Relaxed structures from a DFT study of the reaction Cl* + H* → HCl(g) (recombinative desorption) at the two atoms of one dimer (Si-Cl and Si-H) on otherwise H-covered Si0.5Ge0.5(001)-2×1, strained to the lattice of Si (−2.0%)

They can include metastable forms and reference structures, such as a clean host or a free molecule. Learned potentials proposed many of the starting structures, and made any amorphous part.

A slab (ClGe55H47Si57), relaxed in r2SCAN+rVV10 with the first 64 atoms held:
160
Lattice="15.3748 0 0 0 15.3748 0 0 0 25" pbc="T T F"
H 1.922 0.803 6.033
H 5.766 0.766 6
H 9.609 0.803 6.033
H 13.453 0.766 6
H 1.922 3.04 6.033
H 9.609 3.04 6.033
H 5.766 3.078 6
H 13.453 3.078 6
H 1.922 4.647 6.033
H 5.766 4.647 6.033
H 9.609 4.61 6
H 13.453 4.61 6
H 1.922 6.884 6.033
H 5.766 6.884 6.033
H 9.609 6.921 6
H 13.453 6.921 6
H 1.922 8.453 6
H 5.766 8.453 6
H 9.609 8.453 6
H 13.453 8.491 6.033
H 13.453 10.728 6.033
H 1.922 10.765 6
H 5.766 10.765 6
H 9.609 10.765 6
H 1.922 12.335 6.033
H 5.766 12.335 6.033
H 9.609 12.297 6
H 13.453 12.335 6.033
H 1.922 14.571 6.033
H 5.766 14.571 6.033
H 9.609 14.609 6
H 13.453 14.571 6.033
Si 1.922 1.922 7.018
Ge 5.766 1.922 7.018
Si 9.609 1.922 7.018
Ge 13.453 1.922 7.018
Si 1.922 5.766 7.018
Si 5.766 5.766 7.018
Ge 9.609 5.766 7.018
Ge 13.453 5.766 7.018
Ge 1.922 9.609 7.018
Ge 5.766 9.609 7.018
Ge 9.609 9.609 7.018
Si 13.453 9.609 7.018
Si 1.922 13.453 7.018
Si 5.766 13.453 7.018
Ge 9.609 13.453 7.018
Si 13.453 13.453 7.018
Si 0 1.922 8.424
Ge 3.844 1.922 8.424
Si 7.687 1.922 8.424
Ge 11.531 1.922 8.424
Ge 0 5.766 8.424
Si 3.844 5.766 8.424
Ge 7.687 5.766 8.424
Ge 11.531 5.766 8.424
Ge 0 9.609 8.424
Si 3.844 9.609 8.424
Si 7.687 9.609 8.424
Si 11.531 9.609 8.424
Ge 0 13.453 8.424
Ge 3.844 13.453 8.424
Si 7.687 13.453 8.424
Si 11.531 13.453 8.424
Si 7.684 0.002 9.784
Si 15.342 0.028 9.811
Ge 7.656 3.818 9.835
Si 11.581 3.843 9.828
Ge 15.318 3.814 9.841
Si 3.865 3.869 9.788
Ge 3.845 7.69 9.815
Ge 7.683 7.714 9.843
Ge 11.552 7.718 9.843
Si 15.371 7.688 9.819
Ge 3.852 11.5 9.837
Si 7.69 11.528 9.781
Si 11.54 11.531 9.778
Si 15.36 11.529 9.82
Ge 3.843 0 9.869
Ge 11.561 15.344 9.86
Si 1.894 7.713 11.144
Si 1.889 11.508 11.144
Si 9.613 11.535 11.104
Si 1.869 0.02 11.154
Ge 1.951 3.823 11.155
Ge 9.643 3.817 11.17
Si 9.617 7.725 11.183
Si 9.574 15.362 11.151
Si 13.491 0.001 11.29
Ge 5.719 3.844 11.306
Si 13.423 3.815 11.298
Ge 5.758 7.698 11.329
Ge 13.5 7.706 11.304
Ge 5.809 11.523 11.289
Ge 13.447 11.54 11.264
Ge 5.808 15.37 11.301
Si 1.927 1.898 12.513
Si 9.598 1.879 12.507
Ge 1.916 5.797 12.518
Ge 9.629 5.796 12.535
Si 1.907 9.611 12.481
Si 9.609 9.643 12.476
Ge 1.901 13.448 12.487
Si 9.586 13.438 12.455
Si 13.444 1.907 12.683
Si 13.492 9.629 12.725
Si 13.488 13.475 12.696
Ge 5.726 1.919 12.794
Ge 13.492 5.735 12.755
Ge 5.761 5.767 12.799
Ge 5.765 9.62 12.813
Ge 5.782 13.442 12.793
Ge 11.449 13.457 13.948
Ge 0.066 1.949 14
Si 3.684 1.903 14.044
Ge 11.447 1.924 14.002
Si 0.105 9.61 13.982
Si 3.681 9.604 14.015
Si 7.843 9.64 14.022
Ge 11.462 9.593 13.987
Si 0.067 13.42 14.01
Si 3.716 13.442 14.03
Si 7.843 13.425 14.024
Ge 7.804 1.894 14.073
Si 0.117 5.777 14.063
Ge 3.728 5.802 14.127
Ge 7.8 5.787 14.125
Ge 11.472 5.771 14.111
Si 0.643 11.514 15.236
Ge 3.085 3.807 15.345
Si 10.886 3.82 15.317
Si 0.653 3.864 15.292
Si 0.671 7.72 15.256
Si 10.85 7.72 15.31
Si 3.074 7.755 15.312
Si 8.453 7.76 15.28
Ge 3.083 11.525 15.285
Si 8.414 11.533 15.273
Ge 10.847 11.535 15.29
Ge 0.638 15.342 15.295
Si 8.403 15.312 15.29
Ge 3.125 15.351 15.313
Ge 10.834 15.356 15.308
Ge 8.458 3.825 15.395
H 0.092 7.76 16.631
H 0.072 11.492 16.615
H 0.068 3.832 16.664
H 11.478 3.755 16.684
H 3.598 7.821 16.707
H 11.374 7.8 16.704
H 3.641 11.504 16.714
H 7.844 11.535 16.651
H 11.449 11.562 16.702
H 7.84 15.283 16.671
H 11.44 15.32 16.718
H 0.054 15.358 16.715
H 3.686 15.353 16.742
H 3.645 3.76 16.773
H 7.897 3.797 16.822
Cl 7.678 7.845 17.212

A slab (Ge55H46Si57), relaxed in r2SCAN+rVV10 with the first 64 atoms held:
158
Lattice="15.3748 0 0 0 15.3748 0 0 0 25" pbc="T T F"
H 1.922 0.803 6.033
H 5.766 0.766 6
H 9.609 0.803 6.033
H 13.453 0.766 6
H 1.922 3.04 6.033
H 9.609 3.04 6.033
H 5.766 3.078 6
H 13.453 3.078 6
H 1.922 4.647 6.033
H 5.766 4.647 6.033
H 9.609 4.61 6
H 13.453 4.61 6
H 1.922 6.884 6.033
H 5.766 6.884 6.033
H 9.609 6.921 6
H 13.453 6.921 6
H 1.922 8.453 6
H 5.766 8.453 6
H 9.609 8.453 6
H 13.453 8.491 6.033
H 13.453 10.728 6.033
H 1.922 10.765 6
H 5.766 10.765 6
H 9.609 10.765 6
H 1.922 12.335 6.033
H 5.766 12.335 6.033
H 9.609 12.297 6
H 13.453 12.335 6.033
H 1.922 14.571 6.033
H 5.766 14.571 6.033
H 9.609 14.609 6
H 13.453 14.571 6.033
Si 1.922 1.922 7.018
Ge 5.766 1.922 7.018
Si 9.609 1.922 7.018
Ge 13.453 1.922 7.018
Si 1.922 5.766 7.018
Si 5.766 5.766 7.018
Ge 9.609 5.766 7.018
Ge 13.453 5.766 7.018
Ge 1.922 9.609 7.018
Ge 5.766 9.609 7.018
Ge 9.609 9.609 7.018
Si 13.453 9.609 7.018
Si 1.922 13.453 7.018
Si 5.766 13.453 7.018
Ge 9.609 13.453 7.018
Si 13.453 13.453 7.018
Si 0 1.922 8.424
Ge 3.844 1.922 8.424
Si 7.687 1.922 8.424
Ge 11.531 1.922 8.424
Ge 0 5.766 8.424
Si 3.844 5.766 8.424
Ge 7.687 5.766 8.424
Ge 11.531 5.766 8.424
Ge 0 9.609 8.424
Si 3.844 9.609 8.424
Si 7.687 9.609 8.424
Si 11.531 9.609 8.424
Ge 0 13.453 8.424
Ge 3.844 13.453 8.424
Si 7.687 13.453 8.424
Si 11.531 13.453 8.424
Si 7.686 0.002 9.784
Si 15.345 0.028 9.809
Ge 7.647 3.815 9.828
Si 11.578 3.843 9.829
Ge 15.311 3.816 9.844
Si 3.861 3.869 9.789
Ge 3.846 7.69 9.817
Ge 7.693 7.715 9.846
Ge 11.556 7.718 9.848
Si 15.369 7.688 9.82
Ge 3.851 11.499 9.837
Si 7.686 11.531 9.775
Si 11.544 11.532 9.775
Si 15.356 11.527 9.823
Ge 3.845 0 9.87
Ge 11.563 15.344 9.859
Si 1.894 7.713 11.144
Si 1.888 11.507 11.144
Si 9.612 11.548 11.086
Si 9.576 15.363 11.15
Si 1.871 0.019 11.154
Ge 1.946 3.823 11.155
Ge 9.629 3.81 11.156
Si 9.623 7.73 11.196
Si 13.496 0 11.286
Ge 5.717 3.84 11.306
Si 13.416 3.822 11.308
Ge 5.766 7.699 11.325
Ge 13.503 7.703 11.314
Ge 5.811 11.524 11.289
Ge 13.443 11.532 11.274
Ge 5.811 15.369 11.302
Si 1.927 1.897 12.512
Si 9.601 1.879 12.501
Ge 1.914 5.796 12.517
Ge 9.657 5.784 12.538
Si 1.908 9.61 12.482
Si 9.638 9.667 12.468
Ge 1.903 13.447 12.487
Si 9.59 13.439 12.45
Si 13.448 1.906 12.678
Si 13.48 9.621 12.744
Si 13.492 13.476 12.691
Ge 5.728 1.917 12.797
Ge 13.477 5.739 12.778
Ge 5.762 5.769 12.796
Ge 5.77 9.616 12.812
Ge 5.786 13.44 12.797
Ge 11.455 13.458 13.941
Ge 0.067 1.949 14.001
Si 3.684 1.901 14.044
Ge 11.453 1.929 13.994
Ge 11.452 9.54 14.027
Si 0.105 9.607 13.984
Si 3.684 9.604 14.015
Si 7.852 9.669 14.021
Si 0.069 13.419 14.009
Si 3.718 13.442 14.03
Si 7.851 13.421 14.023
Ge 7.81 1.886 14.07
Si 0.117 5.779 14.064
Ge 3.729 5.799 14.125
Ge 7.787 5.749 14.158
Ge 11.461 5.833 14.157
Si 8.823 7.735 14.873
Si 0.643 11.512 15.236
Ge 3.086 3.805 15.345
Si 10.925 3.832 15.312
Si 0.653 3.865 15.292
Si 0.676 7.719 15.26
Si 3.077 7.753 15.309
Ge 3.083 11.525 15.284
Si 8.456 11.543 15.282
Ge 10.887 11.529 15.284
Ge 0.638 15.341 15.293
Ge 3.126 15.349 15.313
Si 8.413 15.307 15.288
Ge 10.843 15.359 15.3
Ge 8.501 3.795 15.406
Si 11.022 7.736 15.584
H 0.103 7.759 16.637
H 0.075 11.493 16.616
H 11.497 3.737 16.687
H 0.073 3.831 16.665
H 3.608 7.818 16.703
H 3.643 11.505 16.713
H 7.87 11.53 16.653
H 11.466 11.587 16.705
H 7.848 15.281 16.669
H 11.449 15.323 16.71
H 0.057 15.356 16.715
H 3.687 15.351 16.741
H 3.649 3.761 16.772
H 7.92 3.785 16.826

A slab (Ge55H46Si57), relaxed in r2SCAN+rVV10 with the first 64 atoms held:
158
Lattice="15.3748 0 0 0 15.3748 0 0 0 25" pbc="T T F"
H 1.922 0.803 6.033
H 5.766 0.766 6
H 9.609 0.803 6.033
H 13.453 0.766 6
H 1.922 3.04 6.033
H 9.609 3.04 6.033
H 5.766 3.078 6
H 13.453 3.078 6
H 1.922 4.647 6.033
H 5.766 4.647 6.033
H 9.609 4.61 6
H 13.453 4.61 6
H 1.922 6.884 6.033
H 5.766 6.884 6.033
H 9.609 6.921 6
H 13.453 6.921 6
H 1.922 8.453 6
H 5.766 8.453 6
H 9.609 8.453 6
H 13.453 8.491 6.033
H 13.453 10.728 6.033
H 1.922 10.765 6
H 5.766 10.765 6
H 9.609 10.765 6
H 1.922 12.335 6.033
H 5.766 12.335 6.033
H 9.609 12.297 6
H 13.453 12.335 6.033
H 1.922 14.571 6.033
H 5.766 14.571 6.033
H 9.609 14.609 6
H 13.453 14.571 6.033
Si 1.922 1.922 7.018
Ge 5.766 1.922 7.018
Si 9.609 1.922 7.018
Ge 13.453 1.922 7.018
Si 1.922 5.766 7.018
Si 5.766 5.766 7.018
Ge 9.609 5.766 7.018
Ge 13.453 5.766 7.018
Ge 1.922 9.609 7.018
Ge 5.766 9.609 7.018
Ge 9.609 9.609 7.018
Si 13.453 9.609 7.018
Si 1.922 13.453 7.018
Si 5.766 13.453 7.018
Ge 9.609 13.453 7.018
Si 13.453 13.453 7.018
Si 0 1.922 8.424
Ge 3.844 1.922 8.424
Si 7.687 1.922 8.424
Ge 11.531 1.922 8.424
Ge 0 5.766 8.424
Si 3.844 5.766 8.424
Ge 7.687 5.766 8.424
Ge 11.531 5.766 8.424
Ge 0 9.609 8.424
Si 3.844 9.609 8.424
Si 7.687 9.609 8.424
Si 11.531 9.609 8.424
Ge 0 13.453 8.424
Ge 3.844 13.453 8.424
Si 7.687 13.453 8.424
Si 11.531 13.453 8.424
Si 7.681 0.001 9.783
Si 15.339 0.028 9.812
Ge 7.658 3.819 9.836
Si 11.59 3.84 9.821
Ge 15.323 3.814 9.842
Si 3.872 3.871 9.792
Ge 3.847 7.69 9.818
Ge 7.677 7.714 9.848
Ge 11.541 7.718 9.845
Si 15.37 7.688 9.819
Ge 3.859 11.497 9.841
Si 7.684 11.53 9.776
Si 11.543 11.533 9.773
Si 15.363 11.529 9.82
Ge 3.84 0 9.867
Ge 11.558 15.344 9.86
Si 1.894 7.713 11.143
Si 1.892 11.507 11.144
Si 9.612 11.549 11.085
Si 1.867 0.02 11.154
Ge 1.955 3.823 11.156
Ge 9.657 3.807 11.156
Si 9.61 7.73 11.196
Si 9.571 15.363 11.15
Si 13.487 0 11.291
Si 13.425 3.81 11.298
Ge 5.725 3.853 11.318
Ge 5.754 7.699 11.342
Ge 13.492 7.706 11.298
Ge 5.816 11.511 11.302
Ge 13.447 11.543 11.262
Ge 5.802 15.369 11.297
Si 1.925 1.897 12.513
Si 9.595 1.879 12.503
Ge 1.912 5.797 12.518
Ge 9.589 5.783 12.536
Si 1.907 9.61 12.482
Si 9.57 9.669 12.465
Ge 1.899 13.447 12.487
Si 9.58 13.438 12.451
Si 13.441 1.905 12.687
Ge 13.493 5.738 12.748
Si 13.494 9.626 12.717
Si 13.485 13.473 12.698
Ge 5.722 1.916 12.789
Ge 5.774 5.773 12.825
Ge 5.788 9.612 12.843
Ge 5.777 13.442 12.789
Ge 11.442 13.452 13.947
Ge 0.064 1.947 14.001
Si 3.681 1.902 14.044
Ge 11.44 1.918 14.002
Si 0.103 9.61 13.983
Si 3.683 9.601 14.015
Ge 11.458 9.634 13.974
Si 0.065 13.42 14.01
Si 3.714 13.441 14.029
Si 7.837 13.424 14.017
Ge 7.797 1.895 14.065
Ge 11.485 5.726 14.135
Si 0.113 5.776 14.065
Ge 3.724 5.804 14.127
Si 7.864 9.57 14.074
Ge 7.808 5.855 14.178
Si 10.456 7.7 14.864
Si 0.64 11.514 15.237
Ge 3.081 3.808 15.344
Si 10.839 3.792 15.332
Si 0.649 3.861 15.293
Si 0.662 7.72 15.257
Si 3.064 7.755 15.313
Ge 3.081 11.522 15.283
Si 8.376 11.52 15.263
Ge 10.806 11.547 15.301
Ge 0.637 15.341 15.295
Ge 3.124 15.349 15.312
Si 8.394 15.311 15.283
Ge 10.824 15.351 15.307
Ge 8.414 3.835 15.39
Si 8.263 7.778 15.581
H 0.081 7.76 16.632
H 0.068 11.491 16.614
H 11.452 3.743 16.691
H 0.063 3.831 16.664
H 3.583 7.82 16.709
H 3.635 11.506 16.714
H 7.83 11.55 16.651
H 11.435 11.547 16.7
H 7.83 15.285 16.664
H 11.432 15.316 16.716
H 0.052 15.356 16.715
H 3.683 15.351 16.741
H 3.638 3.76 16.774
H 7.882 3.77 16.829
